Relaxed structures from a DFT study of the (221) twin boundary in monoclinic HfO2

They can include metastable forms and reference structures, such as a clean host or a free molecule. Learned potentials proposed many of the starting structures, and made any amorphous part.

One form of the boundary (76 Hf and 152 O atoms), relaxed in r2SCAN:
228
Lattice="7.2799 0 0 -2.4642 11.5292 0 1.3978 2.5172 31.8971" pbc="T T T"
O 1.114 7.891 0.347
O -1.718 8.658 0.282
Hf 0.782 1.449 0.51
Hf 4.656 1.932 0.532
O 1.46 5.11 0.557
O 6.153 0.426 0.652
Hf -0.454 4.559 1.028
O 5.323 6.115 1.003
O 2.763 1.399 1.065
Hf 3.44 5.075 1.076
O 0.635 10.192 1.366
O 3.428 9.444 1.475
O 4.981 3.614 1.837
O 0.536 2.89 1.925
Hf 4.953 7.995 2.24
O -1.625 11.642 2.184
O 3.026 6.959 2.308
Hf 1.572 8.509 2.273
O 4.712 1.113 2.662
O -0.345 7.982 2.749
Hf 3.768 11.136 2.764
Hf 0.335 11.621 2.771
O -0.02 5.168 2.921
O 2.879 4.395 3.018
O 1.835 10.204 3.627
O 4.724 9.448 3.684
Hf 4.36 2.965 3.752
O 5.024 6.596 3.806
O 2.463 1.966 3.912
Hf 0.969 3.529 3.871
O 6.333 2.962 4.321
Hf 3.066 6.074 4.339
Hf -0.269 6.57 4.336
O 1.606 7.698 4.359
O 4.322 11.794 4.609
O -0.313 10.987 4.729
O 1.316 5.204 5.028
O 3.993 4.23 5.339
O 4.433 1.55 5.518
Hf 1.202 9.54 5.59
Hf 5.13 10.178 5.595
O -0.637 8.513 5.806
Hf 2.548 1.189 5.971
O 1.066 2.677 5.963
O 3.276 9.434 5.96
Hf 6.364 1.808 6.057
O 6.346 5.833 6.122
O 3.664 6.529 6.193
O 0.528 11.004 7.024
Hf 4.789 4.847 7.104
O 4.774 11.787 7.08
O 1.522 8.085 7.248
O 6.135 3.356 7.289
Hf 3.522 8.005 7.429
Hf -0.197 7.063 7.546
O 2.628 1.976 7.838
Hf 1.401 3.684 7.92
O 4.938 9.365 8.119
O 5.18 6.746 8.219
O 3.117 4.669 8.396
O 2.395 10.266 8.536
O 0.408 5.442 8.586
Hf 0.835 11.842 9.002
Hf 4.155 11.301 9.082
O 5.165 1.219 9.16
O -0.101 8.218 9.273
O 3.24 7.458 9.494
O -1.207 11.798 9.605
O 0.811 3.117 9.706
Hf 1.736 8.855 9.81
O 5.307 4.038 9.936
Hf 5.246 8.264 9.898
O 3.888 9.741 10.541
Hf -0.147 4.87 10.635
Hf 3.753 5.351 10.565
O 0.908 10.518 10.626
O 3.132 1.711 10.651
O 5.645 6.426 10.829
Hf 5.034 2.273 11.081
O 1.773 5.446 11.105
Hf 1.175 1.689 11.226
O 4.103 12.26 11.189
O 1.501 8.24 11.693
O 5.964 8.923 11.724
O 6.929 3.229 11.944
O 3.947 3.937 12.016
O 3.713 6.666 12.318
Hf 4.394 10.42 12.437
Hf 0.489 9.896 12.537
O -0.984 11.425 12.528
O -0.152 5.715 12.77
Hf 1.757 6.691 12.95
Hf 5.607 7.209 12.963
O 2.411 10.453 12.968
O 4.595 1.671 13.1
O 1.713 2.384 13.2
O 0.159 8.163 13.8
O 4.616 8.927 13.818
Hf 3.617 3.336 13.947
Hf 0.196 3.835 13.941
O 2.093 4.849 14.062
O 4.328 11.716 14.109
O 5.496 3.922 14.459
O 0.44 10.721 14.544
Hf 2.349 11.78 14.589
Hf -1.047 12.271 14.573
O 5.125 6.647 14.832
O 2.347 7.377 14.875
O 3.294 1.674 15.316
O 0.426 2.412 15.406
O 0.137 5.164 15.635
Hf 4.168 8.368 15.727
Hf 0.781 8.848 15.696
O 2.671 9.869 15.816
O 3.542 4.178 16.081
Hf 5.432 5.198 16.201
Hf 2.046 5.679 16.171
O 6.077 8.883 16.263
O 5.787 11.635 16.491
O 2.92 12.373 16.581
O 3.867 6.669 17.022
O 1.088 7.399 17.065
Hf 7.26 1.776 17.324
Hf 3.865 2.266 17.308
O 5.773 3.325 17.353
O 0.717 10.124 17.438
O 1.886 2.331 17.788
O 4.12 9.197 17.835
Hf 6.018 10.212 17.957
Hf 2.596 10.711 17.95
O 1.598 5.12 18.079
O 6.054 5.884 18.097
O 4.5 11.663 18.697
O 1.619 12.375 18.797
O 3.802 3.593 18.929
Hf 0.607 6.837 18.934
Hf 4.457 7.355 18.947
O 6.366 8.331 19.127
O 7.198 2.621 19.369
Hf 5.724 4.15 19.36
Hf 1.82 3.627 19.46
O 2.5 7.38 19.579
O 2.266 10.109 19.881
O -0.715 10.818 19.953
O 0.25 5.123 20.173
O 4.712 5.806 20.204
O 2.111 1.786 20.708
Hf 5.038 12.357 20.671
O 4.441 8.601 20.792
Hf 1.179 11.774 20.816
O 0.568 7.62 21.068
O 3.082 12.335 21.246
O 5.306 3.529 21.271
Hf 2.46 8.695 21.332
Hf 6.36 9.176 21.262
O 2.325 4.305 21.356
Hf 0.968 5.783 21.999
O 0.907 10.008 21.961
Hf 4.478 5.191 22.087
O 5.402 10.93 22.191
O 7.42 2.248 22.292
O 2.973 6.589 22.403
O 6.314 5.829 22.624
O 1.048 12.828 22.737
Hf 2.058 2.746 22.815
Hf 5.378 2.205 22.896
O 5.805 8.605 23.311
O 3.818 3.781 23.361
O 3.097 9.377 23.501
O 1.033 7.301 23.678
O 1.275 4.681 23.778
Hf 4.812 10.363 23.977
O 3.585 12.07 24.059
Hf 6.41 6.984 24.351
Hf 2.692 6.042 24.468
O 4.691 5.961 24.649
O 0.078 10.691 24.608
O 1.44 2.26 24.817
Hf 1.425 9.2 24.793
O 5.686 3.043 24.873
O 2.549 7.517 25.704
O -0.133 8.213 25.776
Hf -0.151 12.238 25.84
O 2.937 4.612 25.938
O 5.147 11.37 25.934
Hf 3.665 12.858 25.927
O 6.851 5.534 26.091
Hf 1.084 3.869 26.302
Hf 5.011 4.506 26.307
O 1.781 12.496 26.379
O 2.221 9.817 26.559
O 4.897 8.843 26.869
O 6.526 3.059 27.168
O 1.892 2.252 27.288
O 4.608 6.348 27.538
Hf 6.482 7.477 27.561
Hf 3.147 7.972 27.558
O -0.12 11.085 27.577
Hf 5.244 10.517 28.027
O 3.751 12.08 27.986
O 1.19 7.45 28.091
Hf 1.854 11.082 28.145
O 1.489 4.599 28.213
O 4.378 3.842 28.271
O 3.334 9.651 28.879
O 6.233 8.878 28.976
Hf 5.879 2.425 29.126
Hf 2.445 2.911 29.133
O 6.558 6.065 29.149
O 1.502 12.933 29.235
Hf 4.642 5.537 29.624
O 3.187 7.088 29.589
O 7.838 2.404 29.713
Hf 1.261 6.051 29.657
O 5.677 11.157 29.972
O 1.233 10.433 30.06
O 2.785 4.602 30.423
O 5.579 3.855 30.531
Hf 2.774 8.971 30.821
O 3.45 12.647 30.832
O 0.891 7.931 30.894
Hf 6.668 9.488 30.869
O 0.061 13.62 31.245
O 4.754 8.937 31.34
Hf 1.557 12.115 31.365
Hf 5.432 12.597 31.388
O 5.1 6.155 31.55
O 7.932 5.389 31.615

One form of the boundary (72 Hf and 144 O atoms), relaxed in r2SCAN:
216
Lattice="7.2799 0 0 -2.4642 11.5292 0 -0.7109 2.1564 30.1749" pbc="T T T"
O 2.351 2.086 0.228
O -0.469 2.791 0.159
O 4.942 6.207 0.626
Hf -0.456 7.29 0.602
Hf 3.459 7.754 0.61
O 0.21 10.94 0.618
O 6.548 0.308 1.023
O 1.545 7.188 1.052
Hf -1.652 10.389 1.195
Hf 2.184 10.871 1.21
O 4.686 3.631 1.323
O 1.776 4.352 1.311
O 3.704 9.404 1.972
Hf 6.246 2.148 2.142
Hf 2.791 2.626 2.114
O -0.686 8.707 2.05
O -0.374 5.959 2.228
O 4.34 1.192 2.296
Hf 4.998 5.342 2.602
O 3.505 6.877 2.648
O 0.909 2.087 2.748
Hf 1.62 5.854 2.674
O -1.316 10.936 3.14
O 1.62 10.248 3.206
O 6.06 3.711 3.415
O 3.2 4.322 3.361
O 1.254 7.742 3.946
Hf 3.126 8.717 3.898
O 6.229 0.902 4.011
Hf -0.269 9.276 4.06
O 2.816 1.825 4.216
O 5.095 8.713 4.473
Hf 4.34 0.345 4.572
Hf 0.925 0.797 4.633
O 1.226 5.198 4.599
O 5.417 5.93 4.594
Hf 2.473 3.629 5.158
Hf 6.208 4.238 5.336
O 0.004 10.987 5.277
O 2.79 10.102 5.45
O 0.462 2.858 5.532
O 3.211 7.252 5.502
O 4.397 3.497 5.712
Hf 1.28 6.765 6.002
O -0.186 8.119 5.991
Hf 5.163 7.351 6.104
O 4.823 0.893 6.56
O 2.301 1.921 6.744
O -0.08 5.387 6.675
O -2.217 11.588 6.718
O 2.46 4.361 7.251
O 4.578 8.93 7.3
Hf 3.291 10.69 7.276
Hf 4.059 2.662 7.6
Hf 0.692 3.307 7.627
O 5.94 3.435 7.814
O 1.011 10.228 7.824
Hf -0.437 11.686 7.898
O 5.106 6.372 8.006
O 1.973 7.063 7.992
O 3.526 1.24 8.93
O 0.856 1.835 8.857
Hf 4.604 8.06 9.138
Hf 1.151 8.635 9.062
O 0.516 4.687 9.169
O 3.097 9.501 9.204
O 3.917 3.845 9.415
Hf 5.748 4.875 9.514
Hf 2.356 5.451 9.489
O -0.789 8.423 9.557
O -1.207 11.086 9.734
O 3.349 12.027 10.024
O 4.219 6.322 10.323
O 1.547 7.084 10.466
Hf 0.31 1.382 10.721
Hf 4.256 1.879 10.732
O 6.136 3.003 10.729
O 1.104 9.786 10.796
O 4.533 8.811 11.193
Hf 3.021 10.371 11.232
O 2.256 1.918 11.263
Hf -0.867 9.827 11.328
O 1.982 4.765 11.418
O -0.926 5.516 11.463
O -2.353 11.248 12.057
O 2.027 12.006 12.158
Hf 1.01 6.45 12.331
Hf 4.857 6.936 12.318
O 4.182 3.263 12.35
O -0.512 7.954 12.426
O 0.271 2.269 12.782
Hf 2.195 3.3 12.844
Hf 6.09 3.809 12.817
O 2.893 6.972 12.891
O 2.598 9.737 13.176
O -0.253 10.462 13.251
O 0.666 4.76 13.612
O 5.14 5.495 13.714
O 4.82 8.226 14.03
Hf -1.791 11.923 14.005
O 2.559 1.426 14.084
Hf 1.598 11.405 14.059
O 0.93 7.272 14.439
O 3.509 11.964 14.524
Hf 2.835 8.294 14.583
Hf -0.571 8.778 14.555
O 5.645 3.208 14.749
O 2.801 3.966 14.805
O 1.304 9.719 15.37
O -1.54 10.478 15.426
Hf 4.676 4.907 15.62
Hf 1.27 5.392 15.592
O 0.596 1.722 15.651
O 3.175 6.414 15.736
Hf 2.507 2.281 16.116
O -0.715 5.459 16.145
O 1.546 12.259 16.091
Hf 5.896 1.762 16.17
O -1.036 8.191 16.461
O 3.439 8.925 16.563
O 4.357 3.224 16.924
O 1.506 3.948 16.999
O 1.212 6.714 17.283
Hf 1.91 10.386 17.331
Hf -1.985 9.876 17.358
O 3.834 11.416 17.393
O 4.617 5.732 17.749
Hf 3.095 7.236 17.844
O -0.077 10.423 17.825
Hf -0.752 6.749 17.856
O 2.078 1.68 18.017
O 6.458 2.437 18.118
O 5.031 8.169 18.712
Hf 4.972 3.858 18.847
O 2.123 8.92 18.757
Hf 1.084 3.315 18.943
O 1.849 11.768 18.912
O -0.428 4.874 18.982
O 3.001 3.9 19.379
O -2.032 10.682 19.446
Hf -0.152 11.807 19.443
Hf 3.794 12.304 19.454
O 2.558 6.602 19.708
O -0.114 7.364 19.852
O 0.756 1.659 20.15
O 5.312 2.6 20.441
O 4.894 5.262 20.618
Hf 1.749 8.234 20.686
Hf -1.644 8.81 20.661
O 0.188 9.841 20.76
O 1.008 4.185 20.971
Hf -0.5 5.625 21.037
O 3.589 8.999 21.005
Hf 2.954 5.051 21.113
O 0.579 12.446 21.245
O 3.249 11.851 21.318
O 2.132 6.623 22.183
O -1.001 7.314 22.169
Hf 4.542 1.999 22.277
O 3.094 3.457 22.351
O -1.835 10.251 22.361
Hf 3.413 10.379 22.548
Hf 0.046 11.024 22.575
Hf 0.814 2.996 22.899
O -0.474 4.755 22.875
O 1.645 9.325 22.924
O 1.804 11.764 23.431
O 6.322 2.098 23.457
O 4.185 8.298 23.5
O -0.718 12.792 23.615
Hf -1.058 6.335 24.071
O 4.291 5.566 24.184
Hf 2.825 6.921 24.173
O -0.292 10.189 24.463
O 3.642 10.828 24.643
O 1.315 3.584 24.725
O 0.894 6.434 24.673
Hf -2.103 9.447 24.839
O 4.1 2.698 24.898
Hf 1.632 10.056 25.017
Hf 3.18 12.888 25.542
O -1.313 7.756 25.581
O 2.879 8.487 25.576
Hf -0.235 13.34 25.603
O -0.99 4.973 25.702
O 1.289 11.861 25.959
Hf 4.374 4.41 26.115
O 2.851 5.944 26.229
O -2.125 12.783 26.164
Hf 0.979 4.968 26.277
O 0.904 9.363 26.814
O -1.955 9.974 26.76
O 5.421 2.749 27.035
O 2.485 3.438 26.969
O 3.196 11.598 27.427
O 0.6 6.809 27.527
Hf 2.485 7.831 27.501
Hf -0.894 8.344 27.573
O 4.479 7.726 27.947
O -0.235 12.493 27.879
Hf -2.141 11.538 28.033
O 4.791 4.979 28.125
Hf 1.313 11.06 28.061
O 0.401 4.282 28.203
O 2.329 9.333 28.864
O -0.581 10.055 28.852
Hf 1.921 2.815 28.965
Hf 5.757 3.296 28.98
O 2.56 6.498 29.123
O -2.443 13.378 29.152
O -0.837 7.479 29.549
O 3.895 2.746 29.557
Hf 0.646 5.932 29.565
Hf 4.561 6.395 29.573
O 1.753 11.599 29.947
O 4.574 10.895 30.016

One form of the boundary (72 Hf and 144 O atoms), relaxed in r2SCAN:
216
Lattice="7.2799 0 0 -2.4642 11.5292 0 -0.9671 2.2284 30.1466" pbc="T T T"
O 2.327 2.089 0.233
O -0.468 2.811 0.177
O 4.927 6.206 0.634
Hf -0.453 7.276 0.579
Hf 3.45 7.757 0.632
O 0.217 10.931 0.609
O 6.544 0.315 1.008
O 1.536 7.209 1.085
Hf -1.67 10.382 1.149
Hf 2.189 10.856 1.197
O 4.66 3.619 1.315
O 1.78 4.362 1.303
O -0.65 8.723 2.006
O 3.76 9.378 1.997
Hf 6.239 2.152 2.144
Hf 2.794 2.637 2.128
O -0.384 5.96 2.217
O 4.332 1.184 2.309
Hf 4.978 5.35 2.617
Hf 1.597 5.83 2.681
O 3.473 6.875 2.677
O 0.907 2.117 2.763
O -1.324 10.958 3.083
O 1.661 10.239 3.165
O 6.013 3.701 3.403
O 3.184 4.324 3.361
Hf -0.203 9.344 3.931
O 6.242 0.908 3.985
Hf 3.246 8.627 4.023
O 2.827 1.835 4.249
O 1.247 7.81 4.189
O 5.387 5.94 4.549
Hf 1.882 11.857 4.511
Hf 0.932 0.807 4.597
O 1.181 5.217 4.581
O 5.304 8.648 4.584
Hf 2.425 3.676 5.183
O 0.036 10.992 5.187
Hf 6.162 4.239 5.318
O 2.849 10.103 5.421
O 0.429 2.873 5.553
O 3.35 7.239 5.569
O 4.338 3.591 5.803
Hf 1.457 6.675 6.177
Hf 5.436 7.254 6.231
O 4.874 0.877 6.527
O -0.337 5.59 6.545
O -2.183 11.623 6.674
O 2.33 2.129 6.841
O 0.071 8.048 6.776
O 2.158 4.739 7.004
O 4.622 8.921 7.293
Hf 3.371 10.643 7.254
Hf 4.212 2.493 7.57
Hf 0.681 3.399 7.652
O 5.962 3.482 7.792
O 0.918 10.379 7.822
Hf -0.517 11.772 7.987
O 5.045 6.358 8.083
O 2.245 7.148 8.133
Hf 0.935 8.647 8.849
O 0.795 1.925 8.884
O 3.459 1.262 8.965
O 0.431 4.806 9.124
Hf 4.395 8.058 9.123
O 2.977 9.571 9.107
O 3.812 3.882 9.287
Hf 5.647 4.914 9.522
Hf 2.286 5.525 9.564
O -0.96 8.441 9.567
O -1.364 11.14 9.711
O 3.244 12.09 10.011
O 4.107 6.318 10.376
O 1.372 7.147 10.451
Hf 0.183 1.423 10.732
O 6.017 3.055 10.725
O 0.949 9.839 10.66
Hf 4.134 1.937 10.756
O 4.359 8.842 11.156
Hf 2.851 10.392 11.161
O 2.139 1.966 11.269
Hf -0.99 9.835 11.277
O 1.857 4.809 11.436
O -1.027 5.555 11.473
O -2.478 11.276 12.034
O 1.903 12.038 12.133
O 4.056 3.33 12.344
Hf 0.872 6.501 12.316
Hf 4.73 6.98 12.324
O -0.65 8.002 12.419
O 0.141 2.303 12.774
Hf 5.973 3.861 12.825
Hf 2.066 3.336 12.859
O 2.766 7 12.885
O 2.433 9.759 13.122
O -0.376 10.497 13.217
O 0.541 4.789 13.616
O 5.025 5.543 13.72
O 4.681 8.289 14.009
Hf 1.469 11.44 14.03
Hf -1.922 11.953 13.979
O 2.433 1.464 14.07
O 0.796 7.307 14.423
Hf -0.698 8.821 14.525
O 3.381 11.987 14.513
Hf 2.7 8.334 14.553
O 5.506 3.239 14.739
O 2.676 3.999 14.806
O 1.173 9.758 15.34
O -1.657 10.519 15.407
O 0.468 1.77 15.634
Hf 4.546 4.936 15.622
Hf 1.149 5.424 15.593
O 3.053 6.451 15.723
Hf 2.38 2.318 16.116
O -0.833 5.469 16.137
O 1.416 12.294 16.076
Hf 5.77 1.805 16.168
O -1.176 8.215 16.426
O 3.308 8.968 16.531
O 4.225 3.261 16.929
O 1.416 3.998 17.024
O 1.083 6.757 17.262
Hf -2.124 9.897 17.322
Hf 1.782 10.422 17.287
O 3.708 11.454 17.373
O 4.499 5.755 17.727
Hf -0.881 6.778 17.823
Hf 2.976 7.256 17.831
O -0.208 10.428 17.802
O 1.946 1.72 18.014
O 6.327 2.481 18.113
O 4.876 8.202 18.673
O 1.991 8.949 18.711
Hf 4.839 3.923 18.87
O 1.71 11.792 18.877
Hf 0.998 3.365 18.985
O -0.511 4.915 18.99
O -2.169 10.702 19.421
Hf -0.286 11.82 19.39
Hf 3.666 12.335 19.415
O 2.899 3.918 19.487
O 2.477 6.611 19.695
O -0.258 7.439 19.77
O 0.604 1.667 20.136
O 5.213 2.617 20.435
O 4.809 5.317 20.579
Hf 1.563 8.232 20.582
Hf -1.798 8.844 20.624
O 0.036 9.876 20.859
O 0.871 4.186 21.04
Hf -0.546 5.7 21.024
O 3.417 8.951 21.023
O 0.389 12.495 21.181
Hf 2.914 5.111 21.298
O 3.054 11.833 21.263
O 1.604 6.61 22.014
O -1.197 7.4 22.064
Hf 4.366 1.986 22.159
O 2.931 3.378 22.324
O -2.114 10.276 22.354
Hf 3.167 10.359 22.494
Hf -0.364 11.265 22.577
Hf 0.477 3.114 22.892
O -0.773 4.837 22.853
O 1.691 9.018 23.143
O 1.518 11.629 23.306
O 3.778 5.71 23.371
O 6.031 2.135 23.473
O 4.186 8.168 23.602
O -1.025 12.88 23.62
Hf -1.588 6.504 23.916
Hf 2.391 7.082 23.969
O -0.489 10.166 24.344
O 0.499 6.519 24.578
O 3.42 10.885 24.593
O 1 3.655 24.726
Hf -2.313 9.518 24.828
O 3.813 2.766 24.96
Hf 1.424 10.081 24.964
Hf 2.916 12.95 25.55
Hf 1.967 1.901 25.636
O -1.456 5.109 25.562
O -1.539 7.817 25.597
O 2.668 8.541 25.565
O 1.022 11.922 25.898
O 2.601 5.948 25.958
Hf 0.602 5.131 26.124
Hf 4.051 4.414 26.216
O -2.394 12.85 26.162
O -2.165 10.057 26.743
O 0.664 9.433 26.786
O 2.187 3.519 26.981
O 5.172 2.799 27.064
O 2.942 11.641 27.384
O 0.375 6.882 27.47
Hf 2.252 7.927 27.465
Hf -1.129 8.407 27.53
O -0.483 12.574 27.837
O 4.233 7.798 27.929
Hf 1.055 11.121 28.018
Hf -2.391 11.606 28.003
O 0.089 4.379 28.15
O 4.499 5.034 28.141
O 2.069 9.395 28.844
O -0.811 10.139 28.831
Hf 1.659 2.901 28.949
Hf 5.519 3.375 28.998
O 2.312 6.548 29.061
O -2.696 13.442 29.139
O 3.631 2.826 29.537
Hf 0.399 6 29.514
O -1.079 7.552 29.513
Hf 4.301 6.482 29.568
O 1.521 11.669 29.913
O 4.316 10.947 29.97
